Relaxed structures: R-3m NaTmS2(10-11) on Pnma BaSi2O5(100)

4 cells of NaTmS2(10-11) on 3 of BaSi2O5(100), with [2-31-1] along [01-1]; the film is strained by +2.6% and −1.0% in the plane and −0.9% along its normal. The learned potential PET-MAD placed the film on the substrate, for up to three pairs of terminations. DFT then relaxed up to 6 Å on each side of the interface, with the rest of the substrate held and the rest of the film rigid, and the same atoms of each slab alone.

The interface (18 Ba, 24 Na, 90 O, 48 S, 36 Si and 24 Tm atoms), relaxed in r2SCAN+rVV10:
240
Lattice="4.5807 7.658 0 -9.1613 7.658 0 0 0 53.76" pbc="T T F"
Ba -1.319 1.917 6.75
Ba -5.899 9.575 6.75
Ba -1.319 9.575 6.75
O -3.396 3.424 7.098
O 1.185 3.424 7.098
O -7.978 8.065 7.096
O -3.397 8.065 7.096
O 1.184 8.065 7.096
O -3.396 11.082 7.098
O -4.376 5.745 8.07
O 0.204 5.745 8.07
O -4.376 13.403 8.07
Si -3.928 4.213 8.353
Si 0.653 4.213 8.353
Si -8.508 7.277 8.352
Si -3.927 7.277 8.352
Si 0.653 7.277 8.352
Si -3.928 11.871 8.353
O -0.703 3.428 8.879
O -5.281 8.063 8.881
O -0.7 8.063 8.881
O 3.881 8.063 8.881
O -5.284 11.086 8.879
O -0.703 11.086 8.879
O -2.992 4.273 9.704
O 1.588 4.273 9.704
O -7.569 7.214 9.7
O -2.988 7.214 9.7
O 1.592 7.214 9.7
O -2.992 11.931 9.704
Si -1.661 3.472 10.204
Si -6.241 8.017 10.204
Si -1.66 8.017 10.204
Si 2.921 8.017 10.204
Si -6.242 11.13 10.204
Si -1.661 11.13 10.204
O -2.102 1.915 10.484
O -6.683 9.573 10.484
O -2.103 9.573 10.484
O -1.083 4.107 11.524
O -5.664 7.38 11.524
O -1.083 7.38 11.524
O 3.498 7.38 11.524
O -5.664 11.765 11.524
O -1.083 11.765 11.524
Ba -3.584 5.744 12.094
Ba 0.996 5.744 12.094
Ba -3.584 13.402 12.094
Ba -0.996 1.914 13.27
Ba -5.577 9.572 13.27
Ba -0.996 9.573 13.27
O -3.498 3.551 13.84
O 1.083 3.551 13.84
O -8.078 7.936 13.84
O -3.498 7.936 13.84
O 1.083 7.936 13.84
O -3.498 11.209 13.84
O -2.433 5.744 14.861
O 2.148 5.744 14.861
O -2.433 13.402 14.861
Si -2.912 4.201 15.155
Si 1.668 4.201 15.155
Si -7.493 7.286 15.155
Si -2.912 7.286 15.155
Si 1.669 7.286 15.155
Si -2.912 11.859 15.155
O -1.591 3.376 15.652
O -6.171 8.111 15.652
O -1.591 8.111 15.652
O 2.99 8.111 15.652
O -6.171 11.034 15.652
O -1.591 11.034 15.652
O -3.881 4.282 16.472
O 0.7 4.282 16.472
O -8.462 7.205 16.472
O -3.881 7.205 16.472
O 0.7 7.205 16.472
O -3.881 11.94 16.472
Si -0.622 3.457 16.968
Si -5.202 8.03 16.968
Si -0.622 8.03 16.968
Si 3.959 8.03 16.968
Si -5.202 11.115 16.968
Si -0.622 11.115 16.968
O -0.142 1.915 17.262
O -4.723 9.572 17.262
O -0.142 9.572 17.262
O -1.207 4.107 18.283
O -5.788 7.38 18.283
O -1.207 7.38 18.283
O 3.373 7.38 18.283
O -5.788 11.765 18.283
O -1.207 11.765 18.283
Ba -3.287 5.744 18.854
Ba 1.294 5.744 18.854
Ba -3.287 13.402 18.854
Ba -1.294 1.915 20.029
Ba -5.875 9.572 20.029
Ba -1.294 9.572 20.029
O 1.211 3.563 20.532
O -3.49 3.523 20.621
O -7.908 7.913 20.592
O -3.426 7.916 20.637
O 1.147 7.966 20.593
O -3.361 11.176 20.67
O 0.134 5.742 21.585
O -4.393 13.387 21.633
O -4.495 5.733 21.684
Si 0.613 4.19 21.848
Si -8.518 7.282 21.905
Si 0.585 7.288 21.899
Si -4.013 4.188 21.952
Si -4.007 7.28 21.96
Si -3.958 11.842 21.972
O -0.731 3.367 22.279
O 3.846 8.088 22.28
O -5.302 8.107 22.504
O -0.725 8.095 22.45
O -5.297 11.04 22.462
O -0.708 11.035 22.574
O 1.531 4.22 23.185
O -2.955 4.289 23.203
O 1.582 7.186 23.199
O -3.002 7.176 23.255
O -7.632 7.272 23.27
O -3.022 11.928 23.319
Si -1.63 3.433 23.642
Si 2.92 8.042 23.62
Si -6.282 8.036 23.828
Si -1.692 8.019 23.768
Si -6.288 11.119 23.769
O -2.166 1.913 23.893
Si -1.726 11.076 23.856
O -2.234 9.533 24.066
O -6.713 9.586 24.119
O -0.946 4.041 24.926
O 3.559 7.444 24.923
O -5.837 11.991 25.003
O -5.768 7.23 25.086
O -1.124 7.367 25.093
O -1.236 11.681 25.234
Ba -3.699 5.642 25.397
Ba 0.981 5.772 25.43
Ba -3.737 13.357 25.645
Na -0.89 1.809 26.13
Na -2.132 9.35 26.6
S -2.519 3.062 27.893
S 3.341 6.908 27.962
S -4.449 10.764 27.987
S -3.353 6.929 28.14
Tm 1.476 8.426 29.041
Tm -5.296 8.47 28.95
Tm -6.375 12.226 29.023
Tm -4.244 4.602 29.085
S -6.439 6.047 29.677
S 0.472 5.975 29.68
S -0.751 9.824 29.741
S -7.541 9.866 29.661
Na -0.85 3.538 30.278
Na -3.117 11.195 30.428
Na -4.274 15.048 30.356
Na -1.961 7.334 30.474
S -3.28 4.859 31.431
S -4.438 8.706 31.392
S 2.449 8.709 31.395
S -5.542 12.534 31.423
Tm -5.472 6.321 32.195
Tm 1.41 6.285 32.191
Tm -6.607 10.125 32.194
Tm 0.254 10.124 32.218
S 0.415 3.888 33.036
S -7.601 7.717 33.036
S -0.73 7.717 33.036
S -1.875 11.546 33.036
Na -0.83 1.483 33.841
Na -1.976 5.312 33.841
Na -3.121 9.141 33.841
Na -4.266 12.97 33.841
S -3.223 2.905 34.646
S -4.369 6.734 34.646
S 2.502 6.734 34.646
S -5.514 10.563 34.646
Tm 1.473 4.272 35.49
Tm -6.543 8.101 35.49
Tm 0.328 8.101 35.49
Tm -0.817 11.93 35.49
S 0.446 1.809 36.333
S -0.699 5.638 36.333
S -1.844 9.467 36.333
S -2.989 13.296 36.333
Na -1.944 3.233 37.138
Na -3.089 7.062 37.138
Na 3.782 7.062 37.138
Na -4.234 10.891 37.138
S -4.337 4.655 37.943
S 2.534 4.655 37.943
S -5.482 8.484 37.943
S 1.389 8.484 37.943
Tm -6.512 6.022 38.787
Tm 0.359 6.022 38.787
Tm -7.657 9.851 38.787
Tm -0.786 9.851 38.787
S -0.667 3.559 39.63
S -8.684 7.388 39.63
S -1.813 7.388 39.63
S -2.958 11.217 39.63
Na -3.058 4.983 40.435
Na -4.203 8.812 40.435
Na 2.668 8.812 40.435
Na -5.348 12.641 40.435
S -5.451 6.405 41.24
S 1.42 6.405 41.24
S -6.596 10.234 41.24
S 0.275 10.234 41.24
Tm 0.401 3.995 42.128
Tm -7.604 7.816 42.127
Tm -0.734 7.816 42.127
Tm -1.89 11.653 42.128
S -0.657 1.572 42.934
S -1.819 5.417 42.942
S -2.947 9.23 42.934
S -4.109 13.075 42.942
Na -3.084 2.956 43.881
Na -4.202 6.737 43.906
Na 2.669 6.737 43.906
Na -5.375 10.614 43.881
S 1.36 4.306 44.644
S -0.93 11.964 44.644
S -6.6 8.093 44.695
S 0.271 8.093 44.695
Tm 0.289 1.892 45.372
Tm -0.948 5.641 45.426
Tm -2.001 9.55 45.372
Tm -3.238 13.299 45.426
S -1.677 3.319 46.405
S -3.967 10.977 46.405
S -2.766 7.25 46.456
S 4.105 7.25 46.456
Na -5.027 8.58 46.936
Na 1.844 8.58 46.936

The strained slab of R-3m NaTmS2(10-11) alone (24 Na, 48 S and 24 Tm atoms), relaxed in r2SCAN+rVV10:
96
Lattice="4.5807 7.658 0 -9.1613 7.658 0 0 0 33.6" pbc="T T F"
Na -0.129 1.668 7.069
Na -2.42 9.326 7.069
S -2.4 2.999 7.623
S -4.691 10.657 7.623
S -3.495 6.925 7.658
S 3.376 6.925 7.658
Tm -4.193 4.615 8.635
Tm 2.678 4.615 8.635
Tm -5.415 8.368 8.684
Tm 1.456 8.368 8.684
S -7.668 9.827 9.327
S -0.797 9.827 9.327
S -6.465 5.962 9.377
S 0.406 5.963 9.377
Na -0.922 3.533 10.066
Na -2.034 7.296 10.087
Na -3.213 11.191 10.067
Na -4.325 14.954 10.088
S -3.333 4.834 11.058
S -4.498 8.68 11.071
S 2.373 8.68 11.071
S -5.624 12.492 11.058
Tm -5.524 6.268 11.86
Tm 1.347 6.268 11.86
Tm -6.679 10.102 11.863
Tm 0.191 10.102 11.863
S 0.346 3.857 12.701
S -7.67 7.686 12.701
S -0.799 7.686 12.701
S -1.944 11.515 12.701
Na -0.899 1.452 13.506
Na -2.044 5.281 13.506
Na -3.189 9.11 13.506
Na -4.334 12.939 13.506
S -3.292 2.874 14.311
S -4.437 6.703 14.311
S 2.434 6.703 14.311
S -5.582 10.532 14.311
Tm 1.405 4.241 15.155
Tm -6.612 8.07 15.155
Tm 0.259 8.07 15.155
Tm -0.886 11.899 15.155
S 0.378 1.778 15.998
S -0.767 5.607 15.998
S -1.913 9.436 15.998
S -3.058 13.265 15.998
Na -2.013 3.202 16.803
Na -3.158 7.031 16.803
Na 3.713 7.031 16.803
Na -4.303 10.86 16.803
S -4.406 4.624 17.608
S 2.465 4.624 17.608
S -5.551 8.453 17.608
S 1.32 8.453 17.608
Tm -6.58 5.991 18.452
Tm 0.291 5.991 18.452
Tm -7.725 9.82 18.452
Tm -0.854 9.82 18.452
S -0.736 3.528 19.296
S -8.752 7.357 19.296
S -1.881 7.357 19.296
S -3.026 11.186 19.296
Na -3.126 4.952 20.101
Na -4.272 8.781 20.101
Na 2.599 8.781 20.101
Na -5.417 12.61 20.101
S -5.519 6.374 20.905
S 1.351 6.374 20.905
S -6.665 10.203 20.905
S 0.206 10.203 20.905
Tm 0.332 3.964 21.793
Tm -7.673 7.785 21.792
Tm -0.802 7.785 21.792
Tm -1.958 11.622 21.793
S -0.725 1.541 22.599
S -1.887 5.386 22.607
S -3.016 9.199 22.599
S -4.178 13.044 22.607
Na -3.153 2.925 23.546
Na -5.443 10.583 23.546
Na -4.271 6.706 23.571
Na 2.6 6.706 23.571
S 1.292 4.275 24.309
S -0.998 11.933 24.309
S -6.668 8.062 24.36
S 0.203 8.062 24.36
Tm 0.221 1.861 25.037
Tm -2.07 9.519 25.037
Tm -1.016 5.61 25.091
Tm -3.306 13.268 25.091
S -1.746 3.288 26.07
S -2.834 7.219 26.121
S 4.037 7.219 26.121
S -4.036 10.946 26.07
Na -5.096 8.549 26.601
Na 1.775 8.549 26.601
